Relaxed structures from a DFT study of Cl on N's site in AlN (P63mc)

They can include metastable forms, forms that only their symmetry keeps from distorting, and reference structures, such as a clean host or a free molecule. Many lattices were held, and may come from another functional. Learned potentials proposed many of the starting structures, and made any amorphous part.

A supercell with the defect (80 Al, 1 Cl and 79 N atoms), relaxed in r2SCAN:
160
Lattice="-12.4285 0 0 6.2142 -5.3817 9.9579 -1.5536 13.4542 0" pbc="T T T"
Al -12.431 1.811 0.037
Al -9.325 1.787 0.015
Al -3.113 1.801 0.023
Al -1.556 4.484 0.006
Al -12.437 7.161 0.015
Al -3.098 7.161 0.014
Al -10.868 9.875 0.029
Al -4.667 9.875 0.031
Al -9.315 12.563 0.018
Al -6.219 12.56 0.026
Al -7.766 6.278 1.553
N -7.767 4.393 1.692
N -9.398 7.22 1.699
N -6.134 7.222 1.696
N -10.876 -0.897 1.903
N -7.759 -0.897 1.911
N -4.669 -0.896 1.924
N -1.554 -0.892 1.903
N -9.317 1.797 1.913
N -6.21 1.797 1.9
N -3.116 1.802 1.92
N 0.001 1.808 1.93
N -10.858 4.493 1.893
N -4.677 4.494 1.891
N -1.555 4.481 1.91
N -3.107 7.161 1.909
N 0.001 7.161 1.911
N -7.769 9.846 1.892
N -10.864 9.862 1.921
N -4.67 9.865 1.925
N -1.553 9.863 1.895
Al -10.873 0.897 2.489
Al -7.763 0.896 2.492
Al -4.666 0.901 2.501
Al -1.555 0.901 2.491
Al -9.292 3.602 2.474
Al -6.242 3.601 2.47
Al -3.121 3.598 2.496
Al 0.012 3.601 2.5
Al -10.848 6.295 2.477
Al -4.686 6.295 2.475
Al -1.553 6.276 2.497
Al -9.319 8.937 2.484
Al -6.217 8.939 2.48
Al -3.105 8.964 2.483
Al 0.001 8.965 2.484
Al -7.771 11.642 2.497
Al -10.873 11.66 2.486
Al -4.658 11.662 2.491
Al -1.556 11.658 2.48
Cl -7.765 6.278 3.673
N -9.313 -1.802 4.384
N -6.22 -1.821 4.393
N -3.107 -1.797 4.395
N -0.003 -1.796 4.39
N -7.764 0.894 4.388
N -4.667 0.904 4.4
N -1.555 0.904 4.401
N 1.558 0.905 4.393
N -9.283 3.617 4.392
N -6.254 3.617 4.391
N -3.125 3.601 4.401
N 0.018 3.604 4.404
N -4.701 6.3 4.395
N -1.553 6.285 4.39
N 1.595 6.3 4.397
N -9.314 8.921 4.405
N -6.224 8.924 4.399
N -3.108 8.963 4.384
N 0.005 8.965 4.387
Al -7.766 -0.903 4.978
Al -4.672 -0.906 4.96
Al -1.553 -0.896 4.975
Al 1.563 -0.903 4.954
Al -9.31 1.808 4.968
Al -6.225 1.81 4.973
Al -3.111 1.801 4.979
Al 0.004 1.801 4.975
Al -4.694 4.505 4.984
Al -1.554 4.497 4.966
Al 1.587 4.506 4.986
Al -3.116 7.173 4.98
Al 0.011 7.174 4.98
Al -7.77 9.836 4.999
Al -4.667 9.85 4.967
Al -1.553 9.854 4.966
Al 1.562 9.857 4.978
Al -7.77 4.474 5.179
Al -9.334 7.181 5.185
Al -6.2 7.185 5.175
N -4.672 -0.909 6.85
N 1.561 -0.906 6.844
N -6.216 -3.592 6.904
N -3.103 -3.59 6.864
N 0.001 -3.608 6.862
N 3.103 -3.573 6.882
N -7.768 -0.894 6.879
N -1.55 -0.893 6.896
N -6.213 1.789 6.866
N -3.105 1.794 6.899
N -0.001 1.796 6.896
N 3.106 1.789 6.863
N -4.677 4.495 6.883
N -1.554 4.499 6.854
N 1.571 4.496 6.885
N -3.099 7.17 6.882
N -0.008 7.171 6.882
N -7.767 4.371 7.046
N -6.122 7.232 7.039
N 3.01 7.238 7.05
Al -7.771 6.279 7.328
Al -3.127 -1.807 7.419
Al 0.025 -1.818 7.416
Al -4.683 0.875 7.421
Al 1.575 0.876 7.417
Al -3.109 3.619 7.424
Al 0.003 3.62 7.423
Al -6.221 -1.794 7.471
Al 3.107 -1.789 7.466
Al -7.768 0.902 7.465
Al -1.551 0.899 7.465
Al -6.189 3.554 7.532
Al 3.082 3.554 7.531
Al -4.626 6.277 7.534
Al -1.553 6.287 7.47
Al 1.516 6.278 7.539
Al -6.202 9.006 7.535
Al -3.11 8.964 7.464
Al 0.007 8.963 7.469
Al 3.09 9.012 7.541
N -3.147 -1.825 9.303
N 0.043 -1.829 9.299
N -4.704 0.872 9.304
N 1.598 0.871 9.301
N -3.109 3.64 9.306
N 0.003 3.64 9.306
N -7.77 6.276 9.342
N -4.669 -4.464 9.419
N -1.554 -4.481 9.37
N 1.562 -4.492 9.374
N 4.661 -4.455 9.426
N -6.219 -1.789 9.374
N 3.109 -1.793 9.37
N -1.552 0.897 9.448
N 4.66 0.895 9.368
N -6.188 3.571 9.417
N 3.08 3.571 9.417
N -4.645 6.276 9.418
N -1.553 6.288 9.374
N 1.537 6.274 9.423
Al -1.551 -1.037 9.796
Al -3.227 1.864 9.801
Al 0.121 1.864 9.799
Al -4.664 -0.901 9.945
Al 1.557 -0.902 9.943
Al -1.554 4.494 9.945
Al 4.66 4.493 9.935
Al -6.231 7.17 9.941
Al 3.12 7.175 9.941
Al 0.012 -3.602 9.955

A supercell with the defect (80 Al, 1 Cl and 79 N atoms, charge +2), relaxed in r2SCAN:
160
Lattice="-12.4285 0 0 6.2142 -5.3817 9.9579 -1.5536 13.4542 0" pbc="T T T"
Al -7.769 4.485 0.001
Al -1.555 4.501 0.011
Al -9.315 7.191 0.017
Al -6.224 7.174 0
Al -3.106 7.176 0
Al -10.868 9.863 0.014
Al -7.776 9.867 0.015
Al -12.421 12.55 0.006
Al -6.222 12.553 0.007
Al -12.135 1.968 0.121
Al -3.403 1.971 0.122
Al -3.107 12.211 0.121
N -10.883 -0.891 1.899
N -7.768 -0.889 1.893
N -4.652 -0.89 1.899
N -1.554 -0.911 1.925
N -9.324 1.791 1.896
N -6.21 1.792 1.894
N -3.118 1.804 1.926
N 0.01 1.802 1.925
N -10.878 4.477 1.892
N -7.767 4.475 1.896
N -4.658 4.484 1.895
N -1.555 4.482 1.904
N -9.321 7.182 1.935
N -6.209 7.171 1.894
N -3.108 7.175 1.898
N -0.005 7.17 1.893
N -10.87 9.864 1.932
N -7.772 9.865 1.933
N -4.658 9.871 1.89
N -1.557 9.871 1.891
Al -10.856 0.887 2.525
Al -7.767 0.9 2.495
Al -4.68 0.888 2.526
Al -1.555 0.898 2.509
Al -9.32 3.587 2.492
Al -6.212 3.587 2.493
Al -3.107 3.617 2.528
Al -0.004 3.614 2.526
Al -10.887 6.272 2.479
Al -7.754 6.266 2.477
Al -4.658 6.28 2.493
Al -1.558 6.282 2.493
Al -9.321 8.97 2.523
Al -6.203 8.959 2.477
Al -3.107 8.966 2.488
Al -0.012 8.959 2.477
Al -4.682 11.648 2.523
Al -1.532 11.648 2.523
Al -10.873 11.676 2.476
Al -7.77 11.676 2.478
N -9.329 -1.762 4.37
N -6.207 -1.762 4.371
N -3.109 -1.793 4.404
N 0.001 -1.793 4.404
N -7.766 0.905 4.391
N -4.657 0.904 4.405
N -1.556 0.897 4.389
N 1.551 0.905 4.404
N -9.323 3.588 4.39
N -6.206 3.582 4.389
N -3.106 3.592 4.407
N -0.008 3.587 4.405
N -7.746 6.258 4.371
N -4.657 6.274 4.391
N -1.557 6.276 4.391
N 1.531 6.257 4.372
N -6.188 8.96 4.37
N -3.107 8.967 4.386
N -0.026 8.961 4.369
N -9.321 8.97 4.518
Al -9.321 7.081 4.906
Al -7.688 9.914 4.907
Al 1.474 9.914 4.906
Al -7.768 -0.884 4.974
Al -4.654 -0.882 4.992
Al -1.555 -0.894 4.993
Al 1.547 -0.882 4.991
Al -9.318 1.798 4.987
Al -6.214 1.797 4.99
Al -3.105 1.801 4.996
Al -0.006 1.796 4.994
Al -7.758 4.467 4.976
Al -4.662 4.485 4.991
Al -1.557 4.491 4.998
Al 1.548 4.469 4.985
Al -6.205 7.168 4.973
Al -3.108 7.171 4.981
Al -0.01 7.17 4.974
Al -4.647 9.863 4.981
Al -1.568 9.864 4.981
N -6.177 -3.564 6.814
N 3.069 -3.564 6.812
N -9.321 7.131 6.812
Al -9.322 8.97 6.796
N -3.104 -3.587 6.877
N -0.004 -3.586 6.877
N -7.768 -0.902 6.877
N -4.656 -0.89 6.886
N -1.554 -0.893 6.887
N 1.55 -0.891 6.883
N -6.213 1.791 6.886
N -3.103 1.799 6.888
N -0.007 1.793 6.886
N 3.109 1.792 6.882
N -7.764 4.476 6.877
N -4.66 4.485 6.887
N -1.555 4.489 6.89
N 1.551 4.476 6.883
N -6.217 7.177 6.879
N -3.108 7.173 6.882
N 0.003 7.178 6.88
Al -6.209 -1.783 7.449
Al 3.101 -1.783 7.449
Al -7.762 6.266 7.444
Al 1.549 6.267 7.446
Al -6.205 8.97 7.446
Al -0.01 8.971 7.446
Al -3.104 -1.793 7.466
Al -0.003 -1.791 7.466
Al -7.767 0.898 7.468
Al -4.654 0.907 7.472
Al -1.557 0.899 7.481
Al 1.551 0.906 7.466
Al -6.207 3.583 7.47
Al -3.107 3.592 7.48
Al -0.009 3.585 7.471
Al 3.109 3.583 7.464
Al -4.659 6.275 7.472
Al -1.555 6.278 7.473
Al -3.107 8.965 7.457
Cl 4.659 -4.484 9.267
N -4.631 -4.485 9.359
N -1.554 -4.497 9.356
N 1.523 -4.483 9.358
N -6.197 -1.759 9.36
N -3.108 -1.799 9.37
N 0.001 -1.794 9.37
N 3.089 -1.758 9.36
N -4.648 0.917 9.374
N -1.561 0.896 9.382
N 1.548 0.92 9.363
N 4.661 0.896 9.368
N -6.196 3.577 9.373
N -3.105 3.594 9.384
N -0.022 3.58 9.373
N 3.108 3.59 9.368
N -7.751 6.246 9.357
N 1.536 6.247 9.358
N -4.664 6.275 9.377
N -1.55 6.278 9.378
Al -3.063 -3.59 9.956
Al -0.044 -3.587 9.955
Al -4.63 -0.851 9.954
Al 1.525 -0.846 9.956
Al -6.212 1.788 9.956
Al 1.527 4.436 9.951
Al 4.687 4.437 9.952
Al -3.108 7.17 9.955
